Relaxed surfaces of Ti12AlSi3C8 (P63/mmc)

Miller indices refer to the conventional cell with roughly a = 6.2 Å, c = 17.9 Å. A slab's termination, or an adsorbate's site, needn't be the most stable one. Unless it was free, the lattice is the bulk crystal's, which may come from another functional.

A (20-21) slab (8 Al, 64 C, 24 Si and 96 Ti atoms), relaxed in r2SCAN with the first 108 atoms held:
192
Lattice="6.1352 0 0 3.0676 36.1798 0 0 0 29.18" pbc="T T F"
C 1.529 0.364 11.703
C 4.606 0.364 11.703
C 6.135 18.438 11.698
C 3.068 18.455 11.695
Ti 3.068 8.07 11.949
Ti 6.135 8.07 11.949
Ti 4.601 26.159 11.949
Ti 7.669 26.159 11.949
C 1.529 15.775 12.195
C 4.606 15.775 12.195
C 3.068 33.881 12.2
C 6.135 33.864 12.203
C 1.529 6.664 12.638
C 4.606 6.664 12.638
Al 3.068 12.495 12.606
C 3.068 24.756 12.63
C 6.135 24.771 12.638
Si 4.554 30.588 12.579
Si 7.716 30.588 12.579
Ti 3.068 1.302 12.745
Ti 6.135 1.349 12.741
Si 6.135 12.487 12.66
Ti 4.61 19.394 12.729
Ti 7.66 19.394 12.729
Ti 1.525 10.282 13.178
Ti 4.61 10.282 13.178
Ti 3.068 28.374 13.162
Ti 6.135 28.419 13.179
Ti 6.135 5.42 13.346
Ti 3.068 16.919 13.263
Ti 6.135 16.919 13.263
Ti 4.61 23.557 13.348
Ti 7.66 23.557 13.348
Ti 4.601 35.009 13.263
Ti 7.669 35.009 13.263
Ti 3.068 5.465 13.363
Ti 1.525 14.445 13.796
Ti 4.61 14.445 13.796
Ti 3.068 32.537 13.78
Ti 6.135 32.49 13.784
Si 1.581 3.251 13.946
Si 4.554 3.251 13.946
C 3.068 9.083 13.895
C 6.135 9.068 13.887
Al 3.068 21.344 13.92
Si 6.135 21.352 13.866
C 4.606 27.174 13.887
C 7.664 27.174 13.887
C 4.606 18.064 14.33
C 7.664 18.064 14.33
C 6.135 36.138 14.325
C 3.068 36.155 14.322
Ti 1.534 7.679 14.577
Ti 4.601 7.679 14.577
Ti 3.068 25.769 14.577
Ti 6.135 25.769 14.577
C 3.068 15.384 14.831
C 6.135 15.401 14.828
C 4.606 33.475 14.823
C 7.664 33.475 14.823
Si 1.487 12.108 15.207
Si 4.649 12.108 15.207
Al 3.068 30.194 15.233
C 3.068 6.291 15.266
C 6.135 6.276 15.258
C 4.606 24.364 15.266
C 7.664 24.364 15.266
Si 6.135 30.186 15.287
Ti 1.543 0.914 15.357
Ti 4.592 0.914 15.357
Ti 3.068 19.001 15.373
Ti 6.135 19.049 15.369
Ti 3.068 9.939 15.807
Ti 6.135 9.894 15.79
Ti 4.61 27.982 15.805
Ti 7.66 27.982 15.805
Ti 1.534 16.529 15.89
Ti 4.601 16.529 15.89
Ti 3.068 34.619 15.89
Ti 6.135 34.619 15.89
Ti 1.543 5.077 15.975
Ti 4.592 5.077 15.975
Ti 6.135 23.12 15.974
Ti 3.068 23.164 15.991
Ti 3.068 14.01 16.412
Ti 6.135 14.057 16.408
Ti 4.61 32.145 16.424
Ti 7.66 32.145 16.424
Si 3.068 2.872 16.493
Al 6.135 2.864 16.547
C 1.538 8.694 16.515
C 4.597 8.694 16.515
C 3.068 26.783 16.523
C 6.135 26.768 16.515
Si 4.554 20.95 16.574
Si 7.716 20.95 16.574
C 3.068 17.658 16.953
C 6.135 17.675 16.95
C 4.606 35.763 16.958
C 7.664 35.763 16.958
Ti 3.068 7.289 17.204
Ti 6.135 7.289 17.204
Ti 4.601 25.379 17.204
Ti 7.669 25.379 17.204
C 1.538 14.995 17.45
C 4.597 14.995 17.45
C 3.068 33.084 17.458
C 6.135 33.101 17.455
Al 6.163 13.256 7.554
Si 3.064 13.233 7.708
Ti 1.569 11.04 8.061
Ti 4.604 11.052 8.063
C 3.092 9.79 8.583
C 6.155 9.817 8.598
Ti 1.554 15.229 8.69
Ti 4.591 15.218 8.689
Ti 6.139 33.426 8.699
Ti 3.066 33.213 8.838
Ti 1.556 8.489 9.405
Ti 4.632 8.5 9.4
C 4.595 34.342 9.513
C 7.679 34.34 9.52
C 6.138 16.24 9.559
C 3.073 16.269 9.554
Al 6.148 30.91 9.764
C 3.115 7.052 9.944
C 6.188 7.055 9.95
Si 1.609 12.888 9.973
Si 4.545 12.886 9.981
Si 3.06 30.877 10.205
Ti 3.076 10.685 10.568
Ti 6.148 10.745 10.574
Ti 4.599 28.746 10.64
Ti 7.671 28.743 10.641
Ti 1.573 5.91 10.691
Ti 4.657 5.946 10.677
Ti 1.531 17.267 10.736
Ti 4.607 17.265 10.735
Ti 3.072 35.379 10.742
Ti 6.13 35.375 10.773
Ti 3.069 14.817 11.175
Ti 6.138 14.759 11.167
C 3.069 27.481 11.153
C 6.135 27.5 11.179
Ti 4.596 32.884 11.171
Ti 7.67 32.887 11.178
C 1.538 9.458 11.258
C 4.619 9.462 11.257
Al 4.334 3.385 11.416
Si 0.72 3.611 11.476
Si 4.867 29.819 17.68
Si 7.416 29.816 17.681
C 3.068 24.019 17.897
C 6.135 24.012 17.884
Ti 6.14 0.524 17.95
Ti 3.078 0.645 17.968
C 1.572 5.945 18.003
C 4.602 5.943 17.984
Ti 4.6 18.636 17.963
Ti 7.67 18.637 17.963
Ti 3.068 16.185 18.435
Ti 6.135 16.177 18.408
Ti 3.068 27.605 18.424
Ti 6.136 27.59 18.421
Ti 4.605 34.278 18.419
Ti 7.665 34.268 18.398
Ti 3.098 4.625 18.477
Ti 6.15 4.744 18.542
Ti 4.602 22.784 18.574
Ti 7.668 22.784 18.574
Si 1.452 2.584 18.83
Si 3.068 20.607 18.964
Al 6.135 20.583 19.126
C 4.592 26.433 19.186
C 7.68 26.433 19.186
Si 5.067 2.475 19.497
C 1.555 17.216 19.602
C 4.58 17.216 19.601
C 3.062 35.306 19.633
C 6.106 35.394 19.642
Ti 6.136 25.006 19.728
Ti 3.068 24.989 19.755
Ti 1.477 0.311 20.297
Ti 4.615 0.136 20.422
Ti 3.068 18.375 20.439
Ti 6.135 18.182 20.473
C 4.581 23.659 20.56
C 7.69 23.659 20.561
Ti 3.068 22.305 21.021
Ti 6.136 22.483 21.115
Si 4.802 20.234 21.444
Si 7.468 20.234 21.444

A (11-26) slab (10 Al, 80 C, 30 Si and 120 Ti atoms), relaxed in r2SCAN with the first 90 atoms held:
240
Lattice="10.6265 0 0 0 25.6701 0 0 0 25.208" pbc="T T F"
C 3.542 2.724 10.84
C 1.771 15.56 10.84
C 8.85 2.736 10.852
C 7.09 15.571 10.852
Ti 2.657 0.738 10.997
Ti 7.97 0.738 10.997
Al 5.313 7.155 10.997
Si 10.572 7.155 10.997
Ti 2.657 13.573 10.997
Ti 7.97 13.573 10.997
Al 0 19.99 10.997
Si 5.368 19.99 10.997
C 8.85 11.575 11.142
C 7.09 24.41 11.142
C 3.542 11.586 11.154
C 1.771 24.421 11.154
Ti 4.423 9.728 11.431
Ti 9.736 9.716 11.443
Ti 0.891 22.563 11.431
Ti 6.204 22.551 11.443
Ti 1.781 3.489 11.627
Ti 3.532 16.324 11.627
Ti 7.084 3.521 11.66
Ti 8.855 16.356 11.66
C 0.888 1.633 11.924
C 6.201 1.639 11.918
C 4.425 14.468 11.924
C 9.738 14.474 11.918
Si 7.997 6.089 12.033
Si 7.943 18.924 12.033
Si 2.684 6.022 12.099
Ti 0 12.473 12.066
Ti 5.313 12.473 12.066
Si 2.629 18.857 12.099
Ti 0 25.308 12.066
Ti 5.313 25.308 12.066
C 0.888 10.472 12.215
C 6.201 10.478 12.208
C 4.425 23.307 12.215
C 9.738 23.313 12.208
Ti 1.771 8.59 12.473
Ti 7.095 8.622 12.506
Ti 3.542 21.425 12.473
Ti 8.845 21.457 12.506
Ti 4.423 2.396 12.69
Ti 9.736 2.383 12.702
Ti 0.891 15.231 12.69
Ti 6.204 15.218 12.702
C 3.537 0.536 12.99
C 8.855 0.525 12.979
C 1.776 13.371 12.99
C 7.084 13.36 12.979
Al 0 4.956 13.135
Si 5.259 4.956 13.135
Ti 2.657 11.373 13.135
Ti 7.97 11.373 13.135
Si 0.054 17.791 13.135
Al 5.313 17.791 13.135
Ti 2.657 24.208 13.135
Ti 7.97 24.208 13.135
C 3.537 9.375 13.281
C 8.855 9.387 13.292
C 1.776 22.21 13.281
C 7.084 22.222 13.292
Ti 4.423 7.516 13.581
Ti 9.736 7.529 13.569
Ti 0.891 20.351 13.581
Ti 6.204 20.364 13.569
Ti 1.771 1.322 13.798
Ti 7.095 1.29 13.765
Ti 8.845 14.125 13.765
Ti 3.542 14.157 13.798
C 4.425 12.275 14.056
C 9.738 12.268 14.063
C 0.888 25.11 14.056
C 6.201 25.103 14.063
Si 7.997 3.822 14.238
Si 2.684 3.89 14.172
Ti 0 10.274 14.205
Ti 5.313 10.274 14.205
Si 2.629 16.725 14.172
Si 7.943 16.657 14.238
Ti 0 23.109 14.205
Ti 5.313 23.109 14.205
C 0.888 8.279 14.347
C 4.425 21.114 14.347
C 6.201 8.272 14.353
C 9.738 21.107 14.353
Ti 7.084 6.39 14.611
Ti 8.855 19.226 14.611
Ti 1.794 7.68 7.385
Ti 3.52 20.515 7.385
C 0.727 6.068 7.655
C 6.031 6.194 7.676
Ti 6.779 8.002 7.716
C 4.587 18.903 7.655
C 9.909 19.029 7.676
Ti 9.16 20.837 7.716
Ti 5.157 4.017 7.926
Ti 10.48 4.069 7.92
Si 2.622 10.202 7.928
Ti 0.157 16.852 7.926
Ti 5.46 16.904 7.92
Si 2.691 23.037 7.928
C 4.304 2.121 7.966
C 9.602 2.126 7.965
C 1.009 14.957 7.966
C 6.337 14.961 7.965
Ti 3.535 0.27 8.226
Ti 8.835 0.323 8.194
Si 8.471 9.867 8.177
Ti 1.778 13.105 8.226
Ti 7.105 13.158 8.194
Si 7.469 22.702 8.177
Ti 4.313 6.7 8.523
Ti 9.73 6.836 8.525
Ti 1 19.535 8.523
Ti 6.209 19.671 8.525
C 3.532 4.856 8.712
C 8.877 4.932 8.698
Al 0.25 9.372 8.738
C 1.781 17.691 8.712
C 7.063 17.767 8.698
Al 5.064 22.207 8.738
Si 4.846 9.328 8.803
Si 0.467 22.163 8.803
C 1.831 0.913 8.972
C 7.139 0.924 8.984
Ti 2.697 2.895 8.968
Ti 8.017 2.921 8.982
C 3.482 13.748 8.972
C 8.801 13.759 8.984
Ti 2.616 15.73 8.968
Ti 7.922 15.757 8.982
Ti 4.334 11.903 9.298
Ti 9.692 11.923 9.328
Ti 0.98 24.738 9.298
Ti 6.248 24.758 9.328
Ti 7.089 5.684 9.401
Ti 8.851 18.519 9.401
Ti 1.757 5.691 9.472
Ti 3.556 18.527 9.472
C 0.876 3.803 9.694
C 6.194 3.809 9.699
C 4.437 16.638 9.694
C 9.745 16.644 9.699
Ti 0.033 1.828 9.864
Ti 5.349 1.838 9.872
Si 2.613 8.32 9.875
Ti 5.281 14.663 9.864
Ti 10.591 14.673 9.872
Si 2.7 21.155 9.875
Si 7.937 8.172 10.037
C 6.167 12.632 9.96
C 0.854 12.692 10.028
Si 8.003 21.007 10.037
C 4.46 25.527 10.028
C 9.772 25.467 9.96
Ti 7.049 10.76 10.307
Ti 8.891 23.595 10.307
Ti 1.756 10.866 10.4
Ti 3.557 23.701 10.4
Ti 4.423 4.59 10.628
Ti 9.734 4.609 10.611
Ti 0.89 17.425 10.628
Ti 6.206 17.444 10.611
Ti 1.776 6.413 14.582
Ti 3.538 19.248 14.582
Ti 4.419 0.152 14.818
Ti 0.895 12.987 14.818
Ti 9.71 0.224 14.883
Ti 6.23 13.059 14.883
Si 10.383 2.826 15.217
C 1.785 11.157 15.191
C 7.104 11.199 15.227
Si 5.557 15.661 15.217
C 3.528 23.992 15.191
C 8.836 24.034 15.227
Al 5.166 2.776 15.252
Ti 2.676 9.166 15.336
Ti 7.992 9.189 15.35
Al 0.147 15.611 15.252
Ti 2.637 22.001 15.336
Ti 7.947 22.024 15.35
C 3.515 7.211 15.533
C 8.828 7.22 15.523
C 1.798 20.046 15.533
C 7.112 20.055 15.523
Ti 4.399 5.349 15.807
Ti 9.705 5.349 15.809
Ti 0.914 18.184 15.807
Ti 6.235 18.184 15.809
Ti 3.563 11.916 15.871
Ti 8.923 11.959 15.901
Ti 1.75 24.751 15.871
Ti 7.017 24.794 15.901
Ti 0.037 8.098 16.222
Ti 5.345 8.106 16.231
C 4.463 10.095 16.218
C 9.786 10.094 16.225
Ti 5.276 20.933 16.222
Ti 10.595 20.941 16.231
C 0.85 22.93 16.218
C 6.153 22.929 16.225
Si 2.925 1.629 16.314
Si 7.881 1.677 16.328
Si 2.388 14.464 16.314
Si 8.059 14.512 16.328
C 0.881 6.068 16.48
C 6.184 6.127 16.506
C 4.433 18.903 16.48
C 9.755 18.962 16.506
Ti 1.711 4.118 16.604
Ti 3.603 16.953 16.604
Ti 6.98 4.236 16.672
Ti 8.959 17.071 16.672
Ti 0.858 10.708 16.995
Ti 6.157 10.711 17.004
Ti 4.456 23.543 16.995
Ti 9.783 23.546 17.004
Si 5.583 1 17.206
Al 0.623 1.242 17.176
C 1.609 8.881 17.247
C 6.927 8.907 17.245
Si 10.357 13.835 17.206
Al 4.69 14.077 17.176
C 3.704 21.716 17.247
C 9.013 21.742 17.245
Ti 2.457 6.926 17.294
Ti 7.79 6.976 17.298
Ti 2.856 19.761 17.294
Ti 8.15 19.811 17.298
C 3.293 4.906 17.556
C 8.624 4.93 17.574
C 2.021 17.741 17.556
C 7.316 17.765 17.574
Ti 9.488 3.201 17.658
Ti 6.452 16.036 17.658
Ti 4.284 3.26 17.811
Ti 1.029 16.095 17.811

A (11-26) slab (10 Al, 80 C, 30 Si and 120 Ti atoms), relaxed in r2SCAN with the first 92 atoms held:
240
Lattice="10.6265 0 0 0 25.6701 0 0 0 25.3916" pbc="T T F"
C 3.542 7.123 10.84
C 1.771 19.958 10.84
C 8.85 7.135 10.852
C 7.09 19.97 10.852
Ti 2.657 5.137 10.997
Ti 7.97 5.137 10.997
Al 5.313 11.554 10.997
Si 10.572 11.554 10.997
Ti 2.657 17.972 10.997
Ti 7.97 17.972 10.997
Al 0 24.389 10.997
Si 5.368 24.389 10.997
C 7.09 3.139 11.142
C 8.85 15.974 11.142
C 1.771 3.15 11.154
C 3.542 15.985 11.154
Ti 0.891 1.292 11.431
Ti 6.204 1.279 11.443
Ti 4.423 14.127 11.431
Ti 9.736 14.114 11.443
Ti 1.781 7.888 11.627
Ti 3.532 20.723 11.627
Ti 7.084 7.92 11.66
Ti 8.855 20.755 11.66
C 0.888 6.032 11.924
C 6.201 6.038 11.918
C 4.425 18.867 11.924
C 9.738 18.873 11.918
Si 7.997 10.488 12.033
Si 7.943 23.323 12.033
Ti 0 4.037 12.066
Ti 5.313 4.037 12.066
Si 2.684 10.421 12.099
Ti 0 16.872 12.066
Ti 5.313 16.872 12.066
Si 2.629 23.256 12.099
C 4.425 2.036 12.215
C 9.738 2.042 12.208
C 0.888 14.871 12.215
C 6.201 14.877 12.208
Ti 3.542 0.154 12.473
Ti 8.845 0.186 12.506
Ti 1.771 12.989 12.473
Ti 7.095 13.021 12.506
Ti 4.423 6.795 12.69
Ti 9.736 6.782 12.702
Ti 0.891 19.63 12.69
Ti 6.204 19.617 12.702
C 3.537 4.935 12.99
C 8.855 4.924 12.979
C 1.776 17.77 12.99
C 7.084 17.759 12.979
Ti 2.657 2.937 13.135
Ti 7.97 2.937 13.135
Al 0 9.355 13.135
Si 5.259 9.355 13.135
Ti 2.657 15.772 13.135
Ti 7.97 15.772 13.135
Si 0.054 22.19 13.135
Al 5.313 22.19 13.135
C 1.776 0.939 13.281
C 7.084 0.951 13.292
C 3.537 13.774 13.281
C 8.855 13.786 13.292
Ti 4.423 11.915 13.581
Ti 9.736 11.928 13.569
Ti 0.891 24.75 13.581
Ti 6.204 24.763 13.569
Ti 1.771 5.721 13.798
Ti 7.095 5.688 13.765
Ti 8.845 18.524 13.765
Ti 3.542 18.556 13.798
C 0.888 3.839 14.056
C 6.201 3.832 14.063
C 4.425 16.674 14.056
C 9.738 16.667 14.063
Ti 0 1.838 14.205
Ti 5.313 1.838 14.205
Si 7.997 8.221 14.238
Si 2.684 8.289 14.172
Ti 0 14.673 14.205
Ti 5.313 14.673 14.205
Si 2.629 21.124 14.172
Si 7.943 21.056 14.238
C 0.888 12.678 14.347
C 4.425 25.513 14.347
C 6.201 12.671 14.353
C 9.738 25.506 14.353
Ti 1.781 10.822 14.644
Ti 7.084 10.789 14.611
Ti 8.855 23.624 14.611
Ti 3.532 23.657 14.644
Ti 3.527 24.914 7.383
C 6.005 10.592 7.698
C 4.591 23.302 7.657
C 9.913 23.424 7.673
Ti 9.154 25.229 7.707
C 0.599 10.346 7.751
Ti 6.844 12.376 7.756
Si 2.688 1.76 7.929
Ti 5.141 8.428 7.919
Ti 10.461 8.437 7.912
Ti 0.161 21.251 7.926
Ti 5.461 21.31 7.922
C 4.292 6.528 7.965
C 9.581 6.499 7.973
Si 2.761 14.586 8.021
C 1.02 19.355 7.961
C 6.339 19.366 7.968
Si 7.487 1.451 8.166
Ti 3.53 4.673 8.228
Ti 8.822 4.699 8.199
Ti 1.806 17.51 8.215
Ti 7.092 17.575 8.191
Si 8.789 13.997 8.322
Ti 4.268 11.149 8.421
Ti 9.666 11.181 8.469
Ti 1.001 23.936 8.522
Ti 6.212 24.071 8.531
Al 5.076 0.947 8.72
C 3.512 9.297 8.691
C 8.838 9.29 8.71
C 1.783 22.092 8.714
C 7.066 22.166 8.701
Si 0.455 0.889 8.805
Si 4.966 13.765 8.811
Al 0.559 13.443 8.877
C 1.825 5.317 8.975
C 7.128 5.315 8.988
Ti 2.685 7.302 8.965
Ti 8 7.302 8.982
C 8.805 18.142 8.98
C 3.495 18.154 8.978
Ti 2.619 20.134 8.97
Ti 7.927 20.158 8.984
Ti 0.98 3.466 9.299
Ti 6.242 3.482 9.33
Ti 4.354 16.313 9.311
Ti 9.7 16.304 9.333
Ti 1.691 10.124 9.4
Ti 7.074 10.062 9.414
Ti 8.855 22.918 9.402
Ti 3.556 22.93 9.476
C 0.869 8.205 9.702
C 6.169 8.202 9.692
C 4.44 21.04 9.697
C 9.749 21.039 9.697
Ti 0.028 6.216 9.869
Ti 5.34 6.237 9.872
Ti 5.283 19.069 9.874
Ti 10.595 19.065 9.865
Si 2.696 25.56 9.862
C 9.77 4.195 9.964
C 4.455 4.258 10.031
Si 2.785 12.596 10.029
C 6.185 17.032 9.966
C 0.86 17.065 10.002
Si 8.011 25.413 10.031
Si 7.886 12.513 10.099
Ti 8.89 2.323 10.314
Ti 7.052 15.128 10.293
Ti 3.56 2.427 10.402
Ti 1.782 15.249 10.4
Ti 4.406 9 10.611
Ti 9.717 8.998 10.616
Ti 0.891 21.824 10.628
Ti 6.208 21.846 10.614
Ti 4.423 4.541 14.806
Ti 0.896 17.383 14.815
Ti 9.715 4.643 14.866
Ti 6.23 17.461 14.887
C 3.535 2.704 15.175
C 8.853 2.778 15.171
Si 10.398 7.229 15.213
C 1.786 15.554 15.188
C 7.106 15.601 15.228
Si 5.527 20.05 15.217
Ti 2.63 0.728 15.346
Ti 7.966 0.738 15.253
Al 5.169 7.155 15.274
Ti 2.679 13.567 15.348
Al 0.157 20.013 15.253
Ti 7.994 13.589 15.351
C 8.832 11.62 15.527
C 7.101 24.416 15.466
C 3.52 11.613 15.554
C 1.781 24.459 15.563
Ti 4.403 9.75 15.818
Ti 9.71 9.749 15.817
Ti 0.894 22.6 15.823
Ti 6.21 22.557 15.787
Ti 1.762 3.487 15.862
Ti 7.05 3.539 15.929
Ti 3.562 16.316 15.871
Ti 8.925 16.358 15.902
C 0.835 1.675 16.231
Ti 0.036 12.503 16.232
Ti 5.349 12.509 16.234
C 4.466 14.496 16.219
C 9.789 14.494 16.226
C 6.2 1.629 16.252
Si 7.794 6.087 16.336
Si 2.369 18.847 16.34
Si 8.072 18.906 16.326
Ti 5.286 25.297 16.279
Ti 10.56 25.354 16.258
Si 2.969 5.961 16.401
C 0.883 10.462 16.514
C 6.188 10.538 16.507
C 4.424 23.299 16.513
C 9.732 23.371 16.515
Ti 1.729 8.504 16.621
Ti 3.582 21.347 16.616
Ti 6.981 8.66 16.674
Ti 8.956 21.467 16.661
Ti 4.422 2.298 16.982
Ti 9.765 2.386 16.951
Ti 0.858 15.114 16.996
Ti 6.16 15.115 17.004
Si 5.438 5.291 17.25
Al 0.606 5.619 17.157
C 6.932 13.311 17.249
Si 10.385 18.223 17.204
Al 4.682 18.467 17.182
C 3.694 0.463 17.276
C 8.879 0.541 17.322
Ti 2.459 11.325 17.321
Ti 7.797 11.384 17.301
C 1.612 13.287 17.256
Ti 2.842 24.154 17.323
Ti 8.053 24.155 17.286
Ti 9.465 7.578 17.644
C 3.305 9.296 17.573
C 8.631 9.324 17.58
Ti 6.449 20.419 17.64
C 2.004 22.147 17.577
C 7.302 22.158 17.559
Ti 4.324 7.667 17.842
Ti 1.011 20.502 17.824
Ti 7.194 1.277 17.951

A (10-12) slab (6 Al, 48 C, 18 Si and 72 Ti atoms), relaxed in r2SCAN with the first 50 atoms held:
144
Lattice="6.1352 0 0 0 20.8113 0 0 0 28.4052" pbc="T T F"
C 1.529 18.753 11.918
C 4.606 18.753 11.918
Ti 3.068 14.213 12.309
Ti 0 14.258 12.324
Ti 1.543 9.275 12.472
Ti 4.592 9.275 12.472
Si 0 1.161 12.734
C 0 7.894 12.682
C 3.068 7.882 12.669
Al 3.068 1.133 12.781
Ti 1.534 6.336 12.781
Ti 4.601 6.336 12.781
Al 0 11.539 12.781
Si 3.068 11.511 12.828
Ti 1.534 16.742 12.781
Ti 4.601 16.742 12.781
C 0 4.79 12.893
C 3.068 4.779 12.88
Ti 1.525 3.397 13.09
Ti 4.61 3.397 13.09
Ti 3.068 19.226 13.238
Ti 0 19.271 13.253
C 1.538 14.731 13.643
C 4.597 14.731 13.643
C 0 17.4 14.196
C 3.068 17.384 14.192
Ti 1.543 12.893 14.621
Ti 4.592 12.893 14.621
Ti 3.068 7.926 14.743
Ti 0 7.961 14.776
C 1.529 6.541 14.959
C 4.606 6.541 14.959
Si 1.581 10.196 15.042
Si 4.554 10.196 15.042
Ti 0 4.98 15.065
Ti 3.068 4.98 15.065
Ti 0 15.385 15.065
Ti 3.068 15.385 15.065
Si 1.581 20.574 15.088
Si 4.554 20.574 15.088
C 1.529 3.418 15.171
C 4.606 3.418 15.171
Ti 0 1.999 15.355
Ti 3.068 2.033 15.387
Ti 1.543 17.877 15.509
Ti 4.592 17.877 15.509
C 0 13.37 15.935
C 3.068 13.387 15.938
C 1.538 16.04 16.487
C 4.597 16.04 16.487
C 4.581 1.185 7.67
Al 4.72 3.326 7.749
Ti 6.133 16.927 7.805
Ti 3.07 17.067 7.771
C 0.008 10.6 8.043
Ti 1.53 11.963 8.018
Ti 4.62 11.968 8.027
C 3.076 10.615 8.081
Al 3.068 14.285 8.078
Ti 4.582 19.688 8.248
C 0.013 7.503 8.259
C 3.089 7.503 8.25
Ti 1.553 9.068 8.31
Ti 4.604 9.071 8.313
Si 0.012 14.225 8.262
Ti 1.526 19.48 8.318
Si 1.193 3.572 8.463
Ti 1.54 6.186 8.512
Ti 4.623 6.183 8.456
Ti 3.02 1.342 8.848
Ti 6.132 1.3 8.873
C 1.528 17.495 9.028
C 4.604 17.517 8.989
C 6.127 20.138 9.575
C 3.051 20.168 9.568
Ti 1.531 15.624 10.037
Ti 4.606 15.63 10.031
Ti 0.006 10.648 10.212
Ti 3.072 10.69 10.258
C 1.545 9.238 10.383
C 4.6 9.239 10.384
C 4.604 6.071 10.538
Ti 0.003 7.684 10.515
Ti 3.075 7.681 10.499
Si 1.47 12.949 10.463
Si 4.669 12.944 10.476
Ti 3.071 18.125 10.489
Ti 6.129 18.12 10.488
C 1.538 6.126 10.585
Si 1.526 2.443 10.717
Si 4.529 2.429 10.668
Ti 0.009 4.693 10.792
Ti 3.051 4.683 10.789
Ti 1.516 20.586 10.96
Ti 4.601 20.578 10.978
C 3.07 16.083 11.357
C 6.133 16.099 11.359
Ti 1.53 6.528 17.007
Ti 4.606 6.528 17.007
Ti 0.002 11.502 16.966
Ti 3.066 11.549 16.98
C 0 5.156 17.229
C 3.068 5.169 17.242
Si 3.044 19.293 17.246
Ti 1.533 3.62 17.325
Ti 4.602 3.617 17.329
Ti 4.601 14.059 17.347
Al 0.089 19.246 17.349
Ti 1.533 14.04 17.383
C 3.074 2.096 17.473
C 6.132 2.089 17.455
Si 0.003 8.757 17.518
Al 3.068 8.786 17.535
Ti 1.543 0.701 17.633
Ti 4.599 0.68 17.637
Ti 6.131 16.544 17.747
Ti 3.048 16.644 17.799
C 1.528 12.068 18.27
C 4.609 12.064 18.286
C 0.02 14.768 18.79
C 3.032 14.826 18.829
Ti 0.001 5.197 19.3
Ti 3.067 5.222 19.306
Si 4.716 18.145 19.294
Si 1.287 7.569 19.447
Ti 6.133 2.315 19.533
Si 4.843 7.547 19.457
Ti 4.627 10.204 19.518
Ti 1.519 10.263 19.493
Ti 3.068 2.299 19.553
C 1.543 3.843 19.57
C 4.59 3.845 19.568
Ti 3.167 12.732 19.704
Ti 6.045 12.733 19.702
Si 1.27 17.877 19.698
C 4.576 0.744 19.809
C 1.539 0.755 19.805
Ti 3.041 20.15 19.751
Ti 6.132 20.26 19.9
Ti 1.503 15.29 20.039
Ti 4.615 15.338 20.044
C 3.072 10.896 20.447
C 0.004 10.917 20.491
C 4.603 13.677 20.881
